Tetragonal GdSnS from first principles

This crystal was derived from GdSnO (P4/nmm; itself a constructed crystal) by replacing O by S.

Structure relaxed by PBEsol in our DFT code. Relaxed separately: the hybrid HSE06 (our DFT code) and the machine-learned potential MACE-MPA-0.

Computing times, on virtual CPUs of a shared AMD EPYC server
Method | k-points | One run
PBEsol (our DFT code) | 9×9×4 | 73 s on 1 CPU
r2SCAN (our DFT code) | 9×9×4 | 81 s on 1 CPU
MS-PBEl (VASP) | 9×9×4 | not given
HSE06 (our DFT code) | 7×7×3 | 75 s on 8 CPUs
MACE-MPA-0 | n/a | under 1 s on 1 CPU
One run is the wall time to compute the 6-atom cell from scratch, at fixed geometry with those k-points, plus any analysis of its bands, orbitals and charges, which differs between methods.

A machine-learned potential finds that this structure, once disturbed, distorts and gains at least 66 meV per atom. The formation energy's elemental references include the S8 molecule. PBEsol: Without U the 4f levels lie too near the Fermi level. HSE06: An open 4f shell can settle in one of several states, which need not be the lowest. HSE06 tends to make a metal's bands too wide and its moments too large, so a GGA is often nearer to measurement. The density of states is a broadened average over interpolated bands, and can be 20% or more from the value at the Fermi level itself. Bulk GdSnS was computed with parallel spins. At its relaxed geometry under PBEsol, the lower of two antiparallel starts ends within 15 meV per magnetic atom, so the true order is left open.

Property | Method and value
Formation energy (eV/atom) | PBEsol gives −1.151, HSE06 gives −1.163, MACE-MPA-0 gives −1.076
Spin moment per atom (μB) | PBEsol gives 2.34, HSE06 gives 2.34
Volume per atom (Å³) | PBEsol gives 27.07, HSE06 gives 28.59, MACE-MPA-0 gives 29.73
Density of states at E_F (states/eV per atom) | PBEsol gives 0.46, HSE06 gives 0.33
Highest phonon at Γ (cm⁻¹) | PBEsol gives 334, HSE06 gives 338, MACE-MPA-0 gives 308

It has no band gap in PBEsol, and the states at the Fermi level are mainly Sn p and Gd d. It has none in HSE06 either.

At 0 K, PBEsol finds almost no stiffness against one strain.

Tetragonal, P4/nmm (No. 129, origin choice 1), with a = 4.428 Å, c = 8.283 Å
S 2a (0, 0, 0)
Sn 2c (0, 1/2, 0.432)
Gd 2c (1/2, 0, 0.173)